Relaxed structures from a DFT study of Co(CH2CHCH)(CO)3 adsorbed on Co/Si-terminated CoSi(100) precovered with 14.1 Si per nm²

They can include metastable forms and reference structures, such as a clean host or a free molecule. Learned potentials proposed many of the starting structures, and made any amorphous part.

A slab (C6Co65H4O3Si86), relaxed in rev-vdW-DF2 with the first 64 atoms held:
164
Lattice="12.4992 0 0 0 12.4992 0 0 0 27.5" pbc="T T F"
Co 0 2.219 6
Co 6.25 2.219 6
Co 3.125 5.344 6
Co 9.374 5.344 6
Co 0 8.469 6
Co 6.25 8.469 6
Co 3.125 11.594 6
Co 9.374 11.594 6
Si 0.983 0 6.055
Si 7.232 0 6.055
Si 4.107 3.125 6.055
Si 10.357 3.125 6.055
Si 0.983 6.25 6.055
Si 7.232 6.25 6.055
Si 4.107 9.374 6.055
Si 10.357 9.374 6.055
Si 4.687 0.58 6.874
Si 10.937 0.58 6.874
Co 2.468 1.562 6.929
Co 8.718 1.562 6.929
Si 1.562 3.704 6.874
Si 7.812 3.704 6.874
Co 5.593 4.687 6.929
Co 11.842 4.687 6.929
Si 4.687 6.829 6.874
Si 10.937 6.829 6.874
Co 2.468 7.812 6.929
Co 8.718 7.812 6.929
Si 1.562 9.954 6.874
Si 7.812 9.954 6.874
Co 5.593 10.937 6.929
Co 11.842 10.937 6.929
Co 4.687 2.468 8.21
Co 10.937 2.468 8.21
Co 1.562 5.593 8.21
Co 7.812 5.593 8.21
Co 4.687 8.718 8.21
Co 10.937 8.718 8.21
Co 1.562 11.842 8.21
Co 7.812 11.842 8.21
Si 0.58 1.562 8.264
Si 6.829 1.562 8.264
Si 3.704 4.687 8.264
Si 9.954 4.687 8.264
Si 0.58 7.812 8.264
Si 6.829 7.812 8.264
Si 3.704 10.937 8.264
Si 9.954 10.937 8.264
Co 5.344 0 9.138
Co 11.594 0 9.138
Si 3.125 0.983 9.084
Si 9.374 0.983 9.084
Co 2.219 3.125 9.138
Co 8.469 3.125 9.138
Si 0 4.107 9.084
Si 6.25 4.107 9.084
Co 5.344 6.25 9.138
Co 11.594 6.25 9.138
Si 3.125 7.232 9.084
Si 9.374 7.232 9.084
Co 2.219 9.374 9.138
Co 8.469 9.374 9.138
Si 0 10.357 9.084
Si 6.25 10.357 9.084
Co 0.022 2.224 10.421
Co 6.25 2.215 10.409
Co 3.11 5.33 10.423
Co 9.385 5.355 10.441
Co 0.008 8.469 10.42
Co 6.261 8.473 10.411
Co 3.115 11.586 10.423
Co 9.385 11.59 10.446
Si 4.1 3.128 10.483
Si 10.367 3.148 10.477
Si 0.969 6.234 10.502
Si 7.241 6.254 10.5
Si 4.108 9.383 10.462
Si 10.367 9.397 10.485
Si 0.971 12.494 10.508
Si 7.244 12.493 10.491
Si 4.685 0.567 11.266
Si 10.954 0.565 11.307
Co 8.709 1.551 11.325
Si 1.571 3.688 11.326
Si 7.817 3.734 11.262
Co 5.608 4.691 11.314
Si 4.694 6.829 11.26
Si 10.957 6.823 11.3
Co 2.457 7.793 11.32
Co 8.702 7.838 11.331
Si 1.573 9.93 11.301
Si 7.812 9.99 11.285
Co 5.609 10.95 11.313
Co 2.442 1.556 11.372
Co 11.838 4.697 11.405
Co 11.858 10.943 11.412
Co 4.68 2.399 12.574
Co 10.966 2.45 12.56
Co 4.698 8.717 12.559
Co 10.96 8.702 12.595
Si 6.824 1.566 12.732
Si 3.709 4.693 12.715
Co 1.535 5.529 12.686
Co 7.864 5.622 12.719
Si 3.705 10.957 12.712
Co 1.547 11.765 12.69
Si 0.597 1.616 12.789
Si 0.599 7.83 12.755
Si 6.811 7.834 12.765
Si 10.021 10.922 12.841
Co 7.875 11.847 12.761
Si 10.012 4.673 12.867
Co 8.426 3.11 13.411
Si 6.283 4.019 13.44
Si 3.183 7.109 13.411
Si 9.408 7.221 13.406
Si 6.244 10.257 13.443
Si 3.132 0.852 13.495
Si 9.401 1.017 13.478
Co 5.369 6.229 13.478
Co 8.385 9.362 13.527
Si 12.486 3.937 13.646
Co 2.319 9.277 13.584
Si 0.016 10.164 13.633
Co 5.35 12.472 13.553
Co 11.583 0.051 13.706
Co 2.367 3.086 13.725
Co 11.574 6.286 13.719
Si 4.531 3.448 14.91
Si 1.089 6.127 14.915
Si 4.331 9.903 14.887
Si 1.08 12.343 14.885
Si 8.462 10.981 15.03
Si 8.485 4.432 15.206
Si 6.967 6.257 15.218
Si 6.926 0.225 15.281
Si 4.713 1.128 15.48
Si 8.364 8.181 15.527
Si 10.832 1.323 15.606
Si 8.509 2.043 15.585
Si 4.482 6.484 15.571
Si 10.742 7.541 15.567
Si 10.671 5.225 15.717
Si 2.5 7.883 15.685
Si 1.749 10.136 15.701
Si 10.686 11.513 15.679
Si 2.351 1.587 15.774
Si 1.766 4 15.817
Si 11.943 9.573 15.976
Si 12.023 3.364 16.051
C 4.119 4.768 16.225
O 2.97 4.425 16.976
Co 5.785 5.629 17.26
H 6.78 8.821 17.301
C 7.858 8.59 17.37
H 8.39 9.466 17.766
C 5.892 3.97 17.908
C 7.469 6.179 18.107
C 8.162 7.344 18.116
C 5.013 6.841 18.253
O 5.859 2.91 18.367
H 7.911 5.385 18.722
H 9.122 7.353 18.651
O 4.565 7.621 18.982

A slab (C6Co65H4O3Si86), relaxed in rev-vdW-DF2 with the first 64 atoms held:
164
Lattice="12.4992 0 0 0 12.4992 0 0 0 27.5" pbc="T T F"
Co 0 2.219 6
Co 6.25 2.219 6
Co 3.125 5.344 6
Co 9.374 5.344 6
Co 0 8.469 6
Co 6.25 8.469 6
Co 3.125 11.594 6
Co 9.374 11.594 6
Si 0.983 0 6.055
Si 7.232 0 6.055
Si 4.107 3.125 6.055
Si 10.357 3.125 6.055
Si 0.983 6.25 6.055
Si 7.232 6.25 6.055
Si 4.107 9.374 6.055
Si 10.357 9.374 6.055
Si 4.687 0.58 6.874
Si 10.937 0.58 6.874
Co 2.468 1.562 6.929
Co 8.718 1.562 6.929
Si 1.562 3.704 6.874
Si 7.812 3.704 6.874
Co 5.593 4.687 6.929
Co 11.842 4.687 6.929
Si 4.687 6.829 6.874
Si 10.937 6.829 6.874
Co 2.468 7.812 6.929
Co 8.718 7.812 6.929
Si 1.562 9.954 6.874
Si 7.812 9.954 6.874
Co 5.593 10.937 6.929
Co 11.842 10.937 6.929
Co 4.687 2.468 8.21
Co 10.937 2.468 8.21
Co 1.562 5.593 8.21
Co 7.812 5.593 8.21
Co 4.687 8.718 8.21
Co 10.937 8.718 8.21
Co 1.562 11.842 8.21
Co 7.812 11.842 8.21
Si 0.58 1.562 8.264
Si 6.829 1.562 8.264
Si 3.704 4.687 8.264
Si 9.954 4.687 8.264
Si 0.58 7.812 8.264
Si 6.829 7.812 8.264
Si 3.704 10.937 8.264
Si 9.954 10.937 8.264
Co 5.344 0 9.138
Co 11.594 0 9.138
Si 3.125 0.983 9.084
Si 9.374 0.983 9.084
Co 2.219 3.125 9.138
Co 8.469 3.125 9.138
Si 0 4.107 9.084
Si 6.25 4.107 9.084
Co 5.344 6.25 9.138
Co 11.594 6.25 9.138
Si 3.125 7.232 9.084
Si 9.374 7.232 9.084
Co 2.219 9.374 9.138
Co 8.469 9.374 9.138
Si 0 10.357 9.084
Si 6.25 10.357 9.084
Co 0.011 2.222 10.413
Co 6.249 2.224 10.431
Co 3.13 5.331 10.448
Co 9.381 5.349 10.432
Co 0.009 8.459 10.421
Co 6.267 8.462 10.403
Si 4.112 9.378 10.435
Co 3.112 11.589 10.425
Co 9.386 11.596 10.427
Si 7.243 0.003 10.488
Si 4.116 3.139 10.508
Si 10.359 3.156 10.479
Si 0.972 6.229 10.512
Si 7.235 6.234 10.51
Si 10.363 9.392 10.485
Si 0.965 12.49 10.489
Si 4.705 0.586 11.275
Si 10.941 0.566 11.301
Co 2.484 1.562 11.296
Co 8.717 1.569 11.312
Si 1.569 3.709 11.288
Si 7.818 3.73 11.303
Si 4.701 6.791 11.283
Si 10.937 6.816 11.315
Co 2.448 7.802 11.336
Co 8.72 7.812 11.314
Si 1.556 9.934 11.293
Si 7.82 9.982 11.263
Co 5.595 10.952 11.33
Co 5.596 4.688 11.432
Co 11.844 4.701 11.404
Co 11.831 10.941 11.389
Co 4.709 8.644 12.511
Co 10.936 2.454 12.562
Co 10.945 8.701 12.591
Si 3.7 10.918 12.646
Si 0.557 1.611 12.696
Si 6.858 1.623 12.738
Co 4.723 2.376 12.719
Co 1.561 5.531 12.723
Co 7.817 5.591 12.712
Si 0.574 7.857 12.742
Co 1.514 11.767 12.661
Co 7.862 11.886 12.682
Si 3.765 4.668 12.841
Si 6.851 7.767 12.755
Si 9.995 4.707 12.862
Si 10.001 10.951 12.874
Si 3.023 0.852 13.372
Si 3.08 7.11 13.421
Co 8.412 9.384 13.43
Si 6.282 10.218 13.409
Si 9.403 0.99 13.471
Co 2.25 3.048 13.451
Co 8.46 3.135 13.48
Si 9.351 7.225 13.474
Si 0 3.929 13.604
Co 2.341 9.332 13.563
Si 12.476 10.204 13.611
Co 11.62 0.04 13.695
Si 6.311 4.051 13.678
Co 11.554 6.307 13.733
Co 5.324 12.399 13.706
Co 5.259 6.443 13.874
Si 4.622 8.475 14.801
Si 1.122 0.023 14.893
Si 1.051 6.325 14.933
Si 7.267 0.015 14.957
Si 4.727 1.626 14.979
Si 4.25 10.839 15.12
Si 8.57 10.624 15.332
Si 2.167 4.248 15.359
Si 8.369 4.347 15.396
Si 10.938 1.357 15.539
Si 8.517 8.291 15.534
Si 2.455 1.854 15.641
Si 8.6 1.92 15.58
C 5.865 3.887 15.56
Si 10.807 7.515 15.628
Si 1.747 10.295 15.596
Si 4.485 5.161 15.701
Si 10.637 5.185 15.674
Si 10.723 11.523 15.698
Si 2.479 8.075 15.777
Si 6.55 7.007 15.854
O 5.7 2.537 15.991
Si 12.193 3.45 15.953
Si 11.984 9.603 15.955
Co 6.891 4.948 17.037
C 5.802 7.708 17.53
H 4.991 8.455 17.461
C 4.71 5.447 17.568
C 8.068 5.865 17.982
C 6.978 3.493 18.085
H 6.629 8.191 18.074
H 4.309 4.628 18.181
C 5.333 6.473 18.227
O 8.879 6.39 18.616
O 7.045 2.618 18.829
H 5.429 6.42 19.321

A slab (C6Co65H4O3Si86), relaxed in rev-vdW-DF2 with the first 64 atoms held:
164
Lattice="12.4992 0 0 0 12.4992 0 0 0 27.5" pbc="T T F"
Co 0 2.219 6
Co 6.25 2.219 6
Co 3.125 5.344 6
Co 9.374 5.344 6
Co 0 8.469 6
Co 6.25 8.469 6
Co 3.125 11.594 6
Co 9.374 11.594 6
Si 0.983 0 6.055
Si 7.232 0 6.055
Si 4.107 3.125 6.055
Si 10.357 3.125 6.055
Si 0.983 6.25 6.055
Si 7.232 6.25 6.055
Si 4.107 9.374 6.055
Si 10.357 9.374 6.055
Si 4.687 0.58 6.874
Si 10.937 0.58 6.874
Co 2.468 1.562 6.929
Co 8.718 1.562 6.929
Si 1.562 3.704 6.874
Si 7.812 3.704 6.874
Co 5.593 4.687 6.929
Co 11.842 4.687 6.929
Si 4.687 6.829 6.874
Si 10.937 6.829 6.874
Co 2.468 7.812 6.929
Co 8.718 7.812 6.929
Si 1.562 9.954 6.874
Si 7.812 9.954 6.874
Co 5.593 10.937 6.929
Co 11.842 10.937 6.929
Co 4.687 2.468 8.21
Co 10.937 2.468 8.21
Co 1.562 5.593 8.21
Co 7.812 5.593 8.21
Co 4.687 8.718 8.21
Co 10.937 8.718 8.21
Co 1.562 11.842 8.21
Co 7.812 11.842 8.21
Si 0.58 1.562 8.264
Si 6.829 1.562 8.264
Si 3.704 4.687 8.264
Si 9.954 4.687 8.264
Si 0.58 7.812 8.264
Si 6.829 7.812 8.264
Si 3.704 10.937 8.264
Si 9.954 10.937 8.264
Co 5.344 0 9.138
Co 11.594 0 9.138
Si 3.125 0.983 9.084
Si 9.374 0.983 9.084
Co 2.219 3.125 9.138
Co 8.469 3.125 9.138
Si 0 4.107 9.084
Si 6.25 4.107 9.084
Co 5.344 6.25 9.138
Co 11.594 6.25 9.138
Si 3.125 7.232 9.084
Si 9.374 7.232 9.084
Co 2.219 9.374 9.138
Co 8.469 9.374 9.138
Si 0 10.357 9.084
Si 6.25 10.357 9.084
Co 0.018 2.206 10.422
Co 6.259 2.216 10.421
Co 3.108 5.323 10.422
Co 9.38 5.338 10.45
Co 0.017 8.471 10.407
Co 6.265 8.472 10.418
Co 3.107 11.587 10.436
Si 4.105 3.117 10.455
Si 10.369 3.139 10.478
Si 0.967 6.24 10.488
Si 7.251 6.248 10.493
Si 4.106 9.384 10.451
Si 10.365 9.398 10.476
Co 9.376 11.598 10.463
Si 0.964 12.479 10.524
Si 7.245 12.493 10.513
Si 4.689 6.803 11.249
Si 4.682 0.565 11.267
Si 10.956 0.569 11.306
Co 8.723 1.578 11.344
Si 1.556 3.684 11.298
Si 7.828 3.75 11.281
Co 5.609 4.694 11.319
Si 10.938 6.823 11.301
Co 2.461 7.806 11.309
Co 8.712 7.828 11.339
Si 1.553 9.964 11.3
Si 7.823 10.013 11.3
Co 5.611 10.948 11.335
Co 2.457 1.549 11.352
Co 11.842 4.693 11.386
Co 11.838 10.947 11.417
Co 4.702 2.403 12.589
Co 10.969 2.44 12.581
Si 3.686 4.675 12.632
Co 4.696 8.618 12.554
Co 10.948 8.7 12.561
Si 6.829 1.576 12.679
Co 1.521 5.537 12.675
Si 6.838 7.811 12.703
Si 0.571 7.862 12.713
Si 3.711 10.921 12.701
Si 0.583 1.578 12.784
Si 10.017 4.686 12.832
Co 7.866 5.631 12.796
Si 9.991 10.945 12.813
Co 1.526 11.792 12.767
Co 7.822 11.943 12.87
Si 6.251 3.992 13.406
Si 3.061 7.096 13.414
Si 6.231 10.215 13.435
Si 3.089 0.857 13.454
Si 9.439 1.002 13.494
Co 8.386 3.121 13.528
Si 9.39 7.289 13.501
Co 2.312 9.302 13.47
Co 8.376 9.418 13.508
Co 2.318 3.077 13.571
Si -0.001 3.962 13.568
Co 5.268 6.216 13.684
Co 11.588 6.329 13.692
Si 0.04 10.127 13.688
Co 5.283 12.495 13.651
Co 11.567 0.059 13.92
Si 1.115 6.281 14.895
Si 4.659 8.275 14.863
Si 4.804 1.893 14.969
Si 4.271 4.362 15.017
Si 1.115 12.473 15.033
Si 8.523 4.724 15.054
Si 7.024 6.479 15.109
Si 7.008 0.286 15.188
Si 2.444 10.504 15.397
Si 8.244 10.591 15.443
Si 4.941 10.866 15.395
Si 10.559 11.075 15.369
Si 10.914 7.653 15.543
Si 8.527 2.082 15.593
Si 1.754 4.027 15.619
Si 8.572 8.222 15.638
Si 10.869 1.299 15.722
Si 2.508 1.792 15.747
Si 10.702 5.353 15.726
Si 2.38 8.158 15.705
Si 11.946 3.412 15.841
Si 12.181 9.608 16.086
Co 6.603 11.249 17.075
C 10.571 0.833 17.532
C 8.607 2.432 17.498
H 8.958 3.467 17.68
C 5.92 9.73 17.691
C 5.716 0.097 17.819
H 7.595 2.38 17.932
H 11.222 0.166 18.109
C 8.031 11.151 18.149
C 9.549 1.455 18.157
O 5.49 8.774 18.172
O 5.164 0.943 18.379
O 8.852 10.923 18.924
H 9.386 1.289 19.231

A slab (C6Co65H4O3Si86), relaxed in rev-vdW-DF2 with the first 64 atoms held:
164
Lattice="12.4992 0 0 0 12.4992 0 0 0 27.5" pbc="T T F"
Co 0 2.219 6
Co 6.25 2.219 6
Co 3.125 5.344 6
Co 9.374 5.344 6
Co 0 8.469 6
Co 6.25 8.469 6
Co 3.125 11.594 6
Co 9.374 11.594 6
Si 0.983 0 6.055
Si 7.232 0 6.055
Si 4.107 3.125 6.055
Si 10.357 3.125 6.055
Si 0.983 6.25 6.055
Si 7.232 6.25 6.055
Si 4.107 9.374 6.055
Si 10.357 9.374 6.055
Si 4.687 0.58 6.874
Si 10.937 0.58 6.874
Co 2.468 1.562 6.929
Co 8.718 1.562 6.929
Si 1.562 3.704 6.874
Si 7.812 3.704 6.874
Co 5.593 4.687 6.929
Co 11.842 4.687 6.929
Si 4.687 6.829 6.874
Si 10.937 6.829 6.874
Co 2.468 7.812 6.929
Co 8.718 7.812 6.929
Si 1.562 9.954 6.874
Si 7.812 9.954 6.874
Co 5.593 10.937 6.929
Co 11.842 10.937 6.929
Co 4.687 2.468 8.21
Co 10.937 2.468 8.21
Co 1.562 5.593 8.21
Co 7.812 5.593 8.21
Co 4.687 8.718 8.21
Co 10.937 8.718 8.21
Co 1.562 11.842 8.21
Co 7.812 11.842 8.21
Si 0.58 1.562 8.264
Si 6.829 1.562 8.264
Si 3.704 4.687 8.264
Si 9.954 4.687 8.264
Si 0.58 7.812 8.264
Si 6.829 7.812 8.264
Si 3.704 10.937 8.264
Si 9.954 10.937 8.264
Co 5.344 0 9.138
Co 11.594 0 9.138
Si 3.125 0.983 9.084
Si 9.374 0.983 9.084
Co 2.219 3.125 9.138
Co 8.469 3.125 9.138
Si 0 4.107 9.084
Si 6.25 4.107 9.084
Co 5.344 6.25 9.138
Co 11.594 6.25 9.138
Si 3.125 7.232 9.084
Si 9.374 7.232 9.084
Co 2.219 9.374 9.138
Co 8.469 9.374 9.138
Si 0 10.357 9.084
Si 6.25 10.357 9.084
Co 0.012 2.215 10.421
Co 6.255 2.216 10.421
Co 3.114 5.326 10.428
Co 9.384 5.342 10.436
Co 0.013 8.467 10.414
Co 6.258 8.475 10.406
Co 3.127 11.591 10.446
Co 9.389 11.602 10.43
Si 7.238 0.012 10.503
Si 4.112 3.121 10.49
Si 10.36 3.145 10.487
Si 0.966 6.228 10.496
Si 7.25 6.245 10.487
Si 4.107 9.404 10.45
Si 10.366 9.401 10.48
Si 0.975 12.483 10.511
Si 4.696 0.584 11.262
Si 10.942 0.574 11.308
Co 2.476 1.534 11.343
Co 8.7 1.574 11.335
Si 1.565 3.677 11.299
Si 7.811 3.726 11.287
Co 5.598 4.71 11.338
Si 4.7 6.831 11.259
Si 10.937 6.813 11.311
Co 2.473 7.782 11.31
Co 8.722 7.822 11.311
Si 1.578 9.936 11.294
Si 7.813 9.995 11.266
Co 11.835 4.692 11.401
Co 11.85 10.948 11.406
Co 5.588 10.976 11.357
Co 4.714 8.711 12.545
Co 4.715 2.381 12.622
Co 10.954 2.458 12.584
Co 10.943 8.7 12.573
Si 0.59 1.602 12.737
Si 3.715 4.714 12.687
Co 1.535 5.516 12.678
Co 7.858 5.631 12.708
Si 0.572 7.834 12.71
Si 6.84 7.852 12.674
Co 1.587 11.77 12.704
Co 7.832 11.862 12.675
Si 3.759 10.935 12.812
Si 6.82 1.503 12.855
Si 10 4.697 12.886
Si 9.997 10.96 12.851
Si 6.272 4.031 13.447
Si 3.107 7.082 13.409
Co 8.399 9.4 13.447
Si 3.164 0.857 13.481
Si 9.378 0.996 13.468
Co 2.311 3.05 13.538
Co 8.398 3.131 13.48
Si 9.371 7.265 13.493
Co 2.302 9.25 13.463
Si 6.261 10.279 13.501
Si 12.493 3.946 13.62
Co 5.349 6.348 13.647
Si 0.016 10.162 13.578
Co 11.589 0.064 13.7
Co 11.585 6.298 13.718
Co 5.351 12.438 14.109
Si 4.683 8.375 14.821
Si 4.318 3.739 14.884
Si 1.117 6.257 14.879
Si 1.039 12.445 14.895
Si 7.213 6.392 14.992
Si 8.591 10.76 15.185
Si 8.49 4.406 15.332
Si 2.071 10.348 15.426
Si 10.856 1.347 15.583
Si 8.535 1.986 15.587
Si 1.838 4.048 15.597
Si 10.887 7.607 15.57
Si 8.566 8.314 15.615
Si 7.087 0.014 15.673
Si 4.669 1.48 15.719
Si 2.315 1.742 15.66
Si 10.686 5.269 15.704
Si 2.474 8.029 15.722
Si 4.543 10.862 15.685
Si 10.791 11.517 15.729
Si 12.188 9.655 15.923
Si 12.042 3.405 15.981
C 5.231 1.719 17.544
H 5.924 2.587 17.516
C 6.796 12.257 17.525
O 5.834 8.291 17.841
C 5.558 9.415 17.827
H 4.339 2.059 18.096
Co 5.098 11.097 18.067
H 7.623 11.773 18.061
C 5.943 0.602 18.236
C 3.4 11.585 18.209
O 2.3 11.885 18.4
H 6.109 0.755 19.31
C 5.376 10.937 19.82
O 5.507 10.789 20.954

A slab (Co64Si86), relaxed in rev-vdW-DF2 with the first 64 atoms held:
150
Lattice="12.4992 0 0 0 12.4992 0 0 0 27.5" pbc="T T F"
Co 0 2.219 6
Co 6.25 2.219 6
Co 3.125 5.344 6
Co 9.374 5.344 6
Co 0 8.469 6
Co 6.25 8.469 6
Co 3.125 11.594 6
Co 9.374 11.594 6
Si 0.983 0 6.055
Si 7.232 0 6.055
Si 4.107 3.125 6.055
Si 10.357 3.125 6.055
Si 0.983 6.25 6.055
Si 7.232 6.25 6.055
Si 4.107 9.374 6.055
Si 10.357 9.374 6.055
Si 4.687 0.58 6.874
Si 10.937 0.58 6.874
Co 2.468 1.562 6.929
Co 8.718 1.562 6.929
Si 1.562 3.704 6.874
Si 7.812 3.704 6.874
Co 5.593 4.687 6.929
Co 11.842 4.687 6.929
Si 4.687 6.829 6.874
Si 10.937 6.829 6.874
Co 2.468 7.812 6.929
Co 8.718 7.812 6.929
Si 1.562 9.954 6.874
Si 7.812 9.954 6.874
Co 5.593 10.937 6.929
Co 11.842 10.937 6.929
Co 4.687 2.468 8.21
Co 10.937 2.468 8.21
Co 1.562 5.593 8.21
Co 7.812 5.593 8.21
Co 4.687 8.718 8.21
Co 10.937 8.718 8.21
Co 1.562 11.842 8.21
Co 7.812 11.842 8.21
Si 0.58 1.562 8.264
Si 6.829 1.562 8.264
Si 3.704 4.687 8.264
Si 9.954 4.687 8.264
Si 0.58 7.812 8.264
Si 6.829 7.812 8.264
Si 3.704 10.937 8.264
Si 9.954 10.937 8.264
Co 5.344 0 9.138
Co 11.594 0 9.138
Si 3.125 0.983 9.084
Si 9.374 0.983 9.084
Co 2.219 3.125 9.138
Co 8.469 3.125 9.138
Si 0 4.107 9.084
Si 6.25 4.107 9.084
Co 5.344 6.25 9.138
Co 11.594 6.25 9.138
Si 3.125 7.232 9.084
Si 9.374 7.232 9.084
Co 2.219 9.374 9.138
Co 8.469 9.374 9.138
Si 0 10.357 9.084
Si 6.25 10.357 9.084
Co 0.019 2.22 10.421
Co 6.249 2.215 10.407
Co 3.118 5.334 10.439
Co 9.381 5.35 10.445
Co 0.016 8.467 10.425
Co 6.265 8.466 10.409
Si 4.107 9.372 10.444
Co 3.1 11.578 10.425
Co 9.389 11.595 10.437
Si 4.101 3.14 10.474
Si 10.367 3.151 10.481
Si 0.97 6.23 10.512
Si 7.242 6.237 10.506
Si 10.372 9.4 10.483
Si 0.961 12.487 10.509
Si 7.249 12.498 10.48
Si 4.679 0.562 11.255
Si 10.943 0.571 11.31
Co 2.462 1.547 11.335
Co 8.725 1.571 11.305
Si 1.574 3.689 11.312
Si 7.808 3.751 11.274
Si 4.689 6.803 11.275
Si 10.948 6.825 11.315
Co 2.451 7.803 11.34
Co 8.729 7.827 11.323
Si 1.553 9.942 11.308
Si 7.83 9.995 11.267
Co 5.6 10.95 11.317
Co 5.591 4.689 11.365
Co 11.839 4.704 11.411
Co 11.836 10.95 11.408
Co 4.713 8.673 12.541
Co 4.689 2.368 12.592
Co 10.953 2.454 12.577
Co 10.962 8.715 12.592
Si 3.692 10.925 12.634
Si 6.832 1.573 12.664
Co 1.544 5.514 12.715
Si 6.85 7.829 12.685
Co 1.516 11.77 12.721
Co 7.849 11.892 12.708
Si 0.571 1.59 12.75
Si 3.745 4.659 12.841
Co 7.849 5.64 12.77
Si 0.587 7.864 12.764
Si 9.997 4.703 12.858
Si 9.995 10.952 12.878
Co 8.419 3.11 13.423
Si 3.083 7.081 13.416
Si 6.272 10.251 13.407
Si 3.075 0.846 13.457
Si 9.377 1.008 13.484
Co 2.267 3.033 13.543
Si 6.256 3.971 13.499
Si 9.386 7.281 13.488
Co 8.395 9.392 13.474
Si 12.471 3.931 13.623
Co 5.309 6.349 13.645
Co 2.362 9.309 13.589
Co 11.56 0.049 13.743
Co 11.575 6.314 13.747
Si 12.473 10.204 13.651
Co 5.298 12.449 13.688
Si 4.777 2.047 14.891
Si 1.12 6.225 14.931
Si 4.684 8.247 14.882
Si 1.11 0.028 14.951
Si 7.183 0.121 14.981
Si 4.272 10.691 15.047
Si 7.085 6.34 15.108
Si 8.482 4.443 15.197
Si 8.47 10.663 15.329
Si 5.044 4.769 15.486
Si 10.809 1.317 15.611
Si 8.501 2.033 15.613
Si 1.721 3.967 15.558
Si 10.813 7.554 15.633
Si 8.489 8.264 15.625
Si 1.765 10.261 15.615
Si 10.675 5.23 15.687
Si 10.67 11.495 15.715
Si 2.556 1.781 15.777
Si 2.481 8.003 15.769
Si 11.986 3.351 16.026
Si 11.997 9.618 16.024
